Relaxed structures: P21/m MoTe2(001) on Fm-3m Co2FeSi(110)

4 cells of MoTe2(001) on 4 of Co2FeSi(110), with [010] along [1-1-2]; the film is strained by +4.9% and −5.0% in the plane and +0.5% along its normal. The learned potential PET-MAD placed the film on the substrate, for up to three pairs of terminations. DFT then relaxed up to 6 Å on each side of the interface, with the rest of the substrate held and the rest of the film rigid, and the same atoms of each slab alone.

The interface (48 Co, 24 Fe, 16 Mo, 24 Si and 32 Te atoms), relaxed in r2SCAN+rVV10:
144
Lattice="3.9508 5.5873 0 -11.8524 5.5873 0 0 0 38.4" pbc="T T F"
Co 0 1.397 7.535
Fe -5.926 2.794 7.535
Fe -1.975 2.794 7.535
Fe 1.975 2.794 7.535
Co -7.902 4.19 7.535
Co -3.951 4.19 7.535
Co 0 4.19 7.535
Si -9.877 5.587 7.535
Si -5.926 5.587 7.535
Si -1.975 5.587 7.535
Si 1.975 5.587 7.535
Co -7.902 6.984 7.535
Co -3.951 6.984 7.535
Co 0 6.984 7.535
Fe -5.926 8.381 7.535
Co -7.902 9.778 7.535
Fe 0 0 9.511
Co -1.975 1.397 9.511
Si -3.951 2.794 9.511
Si 0 2.794 9.511
Co -5.926 4.19 9.511
Co -1.975 4.19 9.511
Co 1.975 4.19 9.511
Fe -7.902 5.587 9.511
Fe -3.951 5.587 9.511
Fe 0 5.587 9.511
Co -9.877 6.984 9.511
Co -5.926 6.984 9.511
Co -1.975 6.984 9.511
Si -7.902 8.381 9.511
Si -3.951 8.381 9.511
Co -5.926 9.778 9.511
Co 0 1.397 11.486
Fe -5.926 2.794 11.486
Fe -1.975 2.794 11.486
Fe 1.975 2.794 11.486
Co -7.902 4.19 11.486
Co -3.951 4.19 11.486
Co 0 4.19 11.486
Si -9.877 5.587 11.486
Si -5.926 5.587 11.486
Si -1.975 5.587 11.486
Si 1.975 5.587 11.486
Co -7.902 6.984 11.486
Co -3.951 6.984 11.486
Co 0 6.984 11.486
Fe -5.926 8.381 11.486
Co -7.902 9.778 11.486
Co -5.926 4.202 13.433
Fe -7.91 5.583 13.444
Fe -3.945 5.593 13.427
Co -5.929 6.98 13.442
Co -1.969 6.977 13.441
Co -1.975 1.391 13.466
Si -3.947 2.788 13.456
Si -0.002 2.795 13.464
Co -1.971 4.195 13.457
Co 1.97 4.194 13.46
Fe 0.003 5.591 13.457
Fe 3.943 5.579 13.456
Co -9.886 6.973 13.452
Si -7.908 8.373 13.463
Si -3.953 8.39 13.453
Co -5.935 9.782 13.451
Co -0.019 1.372 15.412
Fe -5.921 2.816 15.391
Fe -1.97 2.801 15.447
Fe 1.965 2.778 15.427
Co -7.918 4.212 15.403
Co -3.93 4.219 15.362
Co 0.009 4.227 15.429
Si -5.932 5.593 15.428
Co -7.926 6.941 15.395
Co -3.935 6.978 15.366
Co 0.007 6.967 15.437
Fe -5.939 8.375 15.427
Co -7.913 9.772 15.427
Si -9.886 5.55 15.494
Si -1.966 5.609 15.478
Si 1.971 5.592 15.518
Si -3.976 8.375 17.248
Si -0.013 2.807 17.287
Si -3.925 2.851 17.263
Co -5.937 4.195 17.282
Co -9.903 6.961 17.333
Co -5.919 6.956 17.286
Co -1.949 7.079 17.332
Si -7.905 8.289 17.305
Co -1.993 1.457 17.448
Co 1.975 4.136 17.383
Co -1.955 4.214 17.363
Fe -3.946 5.591 17.389
Fe 3.926 5.571 17.44
Co -5.96 9.666 17.432
Fe -7.902 5.612 17.563
Fe 0.008 5.574 17.558
Te -10.912 6.556 19.699
Te -2.137 7.887 19.709
Te 2.586 3.95 19.859
Te -4.283 5.336 19.862
Te -2.623 1.652 20.221
Te -0.778 4.479 20.256
Te -7.623 5.84 20.253
Te -5.683 8.774 20.266
Mo -5.838 4.118 21.634
Mo 1.045 2.744 21.665
Mo 3.24 5.791 21.697
Mo -3.717 7.201 21.711
Mo -3.058 3.979 21.801
Mo -0.935 6.869 21.833
Mo -7.961 8.211 21.777
Mo -9.861 5.489 21.885
Te -6.026 6.588 23.15
Te 0.927 5.175 23.175
Te -1.146 2.43 23.27
Te -8.012 3.841 23.295
Te -2.561 5.844 23.729
Te -4.595 3.074 23.803
Te -9.511 7.31 23.81
Te -7.513 10.033 23.763
Te -2.664 1.324 26.829
Te -0.688 4.118 26.829
Te -7.602 5.514 26.829
Te -5.627 8.308 26.829
Te -4.155 4.836 27.414
Te -11.069 6.232 27.414
Te -2.18 7.629 27.414
Te -9.094 9.026 27.414
Mo -1.101 2.311 28.782
Mo 0.875 5.105 28.782
Mo -6.039 6.502 28.782
Mo -4.064 9.296 28.782
Mo -3.86 2.48 28.962
Mo -1.885 5.274 28.962
Mo -8.799 6.671 28.962
Mo -6.823 9.464 28.962
Te 1.166 2.745 30.352
Te -5.748 4.141 30.352
Te 3.142 5.538 30.352
Te -3.772 6.935 30.352
Te -2.288 3.463 30.913
Te -9.202 4.859 30.913
Te -0.313 6.256 30.913
Te -7.227 7.653 30.913

The strained slab of P21/m MoTe2(001) alone (16 Mo and 32 Te atoms), relaxed in r2SCAN+rVV10:
48
Lattice="3.9508 5.5873 0 -11.8524 5.5873 0 0 0 25.6" pbc="T T F"
Te 0.662 1.044 7.098
Te 2.64 3.837 7.098
Te -4.275 5.235 7.098
Te -2.301 8.03 7.099
Te -2.789 1.68 7.669
Te -0.816 4.476 7.671
Te -7.729 5.87 7.667
Te -5.755 8.666 7.67
Mo 1.087 2.833 9.05
Mo -5.828 4.231 9.052
Mo 3.063 5.625 9.051
Mo -3.851 7.022 9.051
Mo -3.056 4.097 9.24
Mo -9.97 5.494 9.239
Mo -1.081 6.892 9.24
Mo -7.994 8.286 9.239
Te -1.157 2.445 10.603
Te -8.072 3.843 10.604
Te 0.817 5.24 10.604
Te -6.095 6.638 10.606
Te -4.62 3.1 11.194
Te -2.643 5.891 11.193
Te -9.558 7.289 11.193
Te -7.581 10.08 11.192
Te -2.783 1.391 14.234
Te -0.807 4.184 14.234
Te -7.721 5.581 14.234
Te -5.746 8.375 14.234
Te -4.274 4.902 14.819
Te -11.188 6.299 14.819
Te -2.299 7.696 14.819
Te -9.213 9.092 14.819
Mo -1.22 2.378 16.186
Mo 0.756 5.171 16.186
Mo -6.158 6.568 16.186
Mo -4.183 9.362 16.186
Mo -3.979 2.547 16.367
Mo -2.004 5.341 16.367
Mo -8.918 6.737 16.367
Mo -6.942 9.531 16.367
Te 1.047 2.811 17.757
Te -5.867 4.208 17.757
Te 3.023 5.605 17.757
Te -3.891 7.002 17.757
Te -2.407 3.529 18.317
Te -9.321 4.926 18.317
Te -0.432 6.323 18.317
Te -7.346 7.719 18.317

The interface (48 Co, 24 Fe, 16 Mo, 24 Si and 32 Te atoms), relaxed in r2SCAN+rVV10:
144
Lattice="3.9508 5.5873 0 -11.8524 5.5873 0 0 0 38.4" pbc="T T F"
Co 0 1.397 7.544
Fe -5.926 2.794 7.544
Fe -1.975 2.794 7.544
Fe 1.975 2.794 7.544
Co -7.902 4.19 7.544
Co -3.951 4.19 7.544
Co 0 4.19 7.544
Si -9.877 5.587 7.544
Si -5.926 5.587 7.544
Si -1.975 5.587 7.544
Si 1.975 5.587 7.544
Co -7.902 6.984 7.544
Co -3.951 6.984 7.544
Co 0 6.984 7.544
Fe -5.926 8.381 7.544
Co -7.902 9.778 7.544
Fe 0 0 9.519
Co -1.975 1.397 9.519
Si -3.951 2.794 9.519
Si 0 2.794 9.519
Co -5.926 4.19 9.519
Co -1.975 4.19 9.519
Co 1.975 4.19 9.519
Fe -7.902 5.587 9.519
Fe -3.951 5.587 9.519
Fe 0 5.587 9.519
Co -9.877 6.984 9.519
Co -5.926 6.984 9.519
Co -1.975 6.984 9.519
Si -7.902 8.381 9.519
Si -3.951 8.381 9.519
Co -5.926 9.778 9.519
Co 0 1.397 11.495
Fe -5.926 2.794 11.495
Fe -1.975 2.794 11.495
Fe 1.975 2.794 11.495
Co -7.902 4.19 11.495
Co -3.951 4.19 11.495
Co 0 4.19 11.495
Si -9.877 5.587 11.495
Si -5.926 5.587 11.495
Si -1.975 5.587 11.495
Si 1.975 5.587 11.495
Co -7.902 6.984 11.495
Co -3.951 6.984 11.495
Co 0 6.984 11.495
Fe -5.926 8.381 11.495
Co -7.902 9.778 11.495
Co 1.968 4.198 13.448
Fe 3.945 5.583 13.435
Co -9.879 6.973 13.441
Co -1.981 1.393 13.464
Si -3.952 2.792 13.473
Si -0.006 2.801 13.464
Co -5.92 4.202 13.462
Co -1.98 4.197 13.473
Fe -7.895 5.592 13.453
Fe -3.945 5.595 13.466
Fe -0.005 5.583 13.465
Co -5.919 6.979 13.461
Co -1.973 6.979 13.47
Si -7.901 8.372 13.462
Si -3.946 8.387 13.472
Co -5.925 9.78 13.452
Co -0.02 1.369 15.37
Fe -5.92 2.806 15.437
Co -7.881 4.232 15.402
Co -3.937 4.215 15.424
Co -0.01 4.207 15.444
Si -9.872 5.585 15.436
Co -0.014 6.946 15.434
Co -7.889 6.964 15.413
Co -3.944 6.985 15.439
Fe -9.884 8.361 15.398
Fe -5.917 8.385 15.44
Co -7.919 9.787 15.373
Fe -1.986 2.787 15.454
Si -5.923 5.625 15.507
Si -1.974 5.577 15.526
Si 1.963 5.567 15.48
Si -0.03 2.737 17.27
Si -3.942 2.773 17.299
Co 1.945 4.103 17.338
Co -5.906 4.208 17.347
Co -9.868 6.989 17.301
Si -7.879 8.395 17.257
Si -3.954 8.47 17.315
Co -5.934 9.812 17.301
Co -1.995 1.37 17.366
Fe 3.944 5.582 17.396
Co -1.984 7.031 17.39
Co -1.961 4.123 17.459
Fe -3.934 5.602 17.454
Co -5.902 7.096 17.454
Fe -7.91 5.556 17.576
Fe -0.01 5.605 17.576
Te 2.089 3.233 19.707
Te -4.935 4.571 19.708
Te -11.577 5.79 19.881
Te -2.64 7.182 19.864
Te -1.381 3.894 20.229
Te -8.235 5.296 20.255
Te 0.719 6.644 20.266
Te -6.219 7.939 20.266
Mo -10.015 7.01 21.648
Mo -5.051 2.793 21.677
Mo -3.29 5.341 21.708
Mo -8.193 9.504 21.721
Mo -0.949 1.574 21.801
Mo 0.879 4.251 21.833
Mo -3.946 8.514 21.776
Mo -5.995 5.639 21.885
Te -0.976 5.947 23.185
Te -5.882 10.127 23.156
Te -2.858 3.11 23.281
Te -7.835 7.278 23.303
Te 2.493 5.295 23.726
Te 0.577 2.476 23.809
Te -6.363 3.832 23.812
Te -4.407 6.7 23.763
Te -4.524 2.139 26.793
Te -2.549 4.933 26.793
Te -9.463 6.33 26.793
Te -7.487 9.123 26.793
Te -1.072 1.423 27.385
Te 0.903 4.217 27.385
Te -6.01 5.614 27.385
Te -4.035 8.408 27.385
Mo -4.122 3.945 28.744
Mo -11.036 5.342 28.744
Mo -2.147 6.739 28.744
Mo -9.061 8.136 28.744
Mo -1.364 3.776 28.928
Mo -8.278 5.173 28.928
Mo 0.611 6.57 28.928
Mo -6.302 7.967 28.928
Te 0.524 2.109 30.315
Te -6.39 3.506 30.315
Te 2.5 4.903 30.315
Te -4.414 6.3 30.315
Te -2.938 2.791 30.879
Te -0.962 5.585 30.879
Te -7.876 6.982 30.879
Te -5.901 9.775 30.879

The strained slab of P21/m MoTe2(001) alone (16 Mo and 32 Te atoms), relaxed in r2SCAN+rVV10:
48
Lattice="3.9508 5.5873 0 -11.8524 5.5873 0 0 0 25.6" pbc="T T F"
Te 0.143 0.324 7.108
Te 2.118 3.119 7.108
Te -4.796 4.513 7.108
Te -2.819 7.307 7.108
Te -1.349 3.886 7.676
Te -8.265 5.284 7.678
Te 0.623 6.683 7.673
Te -6.29 8.078 7.674
Mo -5.226 2.728 9.065
Mo -3.25 5.521 9.064
Mo -10.166 6.921 9.064
Mo -8.188 9.712 9.064
Mo -1.08 1.472 9.238
Mo 0.896 4.268 9.238
Mo -6.018 5.663 9.239
Mo -4.043 8.455 9.238
Te -2.975 3.108 10.613
Te -1 5.903 10.613
Te -7.914 7.299 10.613
Te -5.937 10.095 10.612
Te 0.459 2.49 11.196
Te -6.454 3.885 11.197
Te 2.438 5.28 11.198
Te -4.477 6.676 11.198
Te -2.628 4.944 14.225
Te -9.542 6.34 14.225
Te -0.653 7.737 14.225
Te -7.567 9.134 14.225
Te -1.151 1.434 14.818
Te 0.824 4.228 14.818
Te -6.09 5.625 14.818
Te -4.114 8.418 14.818
Mo -4.202 3.956 16.176
Mo -11.116 5.353 16.176
Mo -2.226 6.75 16.176
Mo -9.14 8.147 16.176
Mo -1.443 3.787 16.36
Mo -8.357 5.184 16.36
Mo 0.532 6.581 16.36
Mo -6.382 7.978 16.36
Te 0.445 2.12 17.747
Te -6.469 3.517 17.747
Te 2.42 4.914 17.747
Te -4.494 6.31 17.747
Te -3.017 2.802 18.311
Te -1.042 5.596 18.311
Te -7.955 6.993 18.311
Te -5.98 9.786 18.311
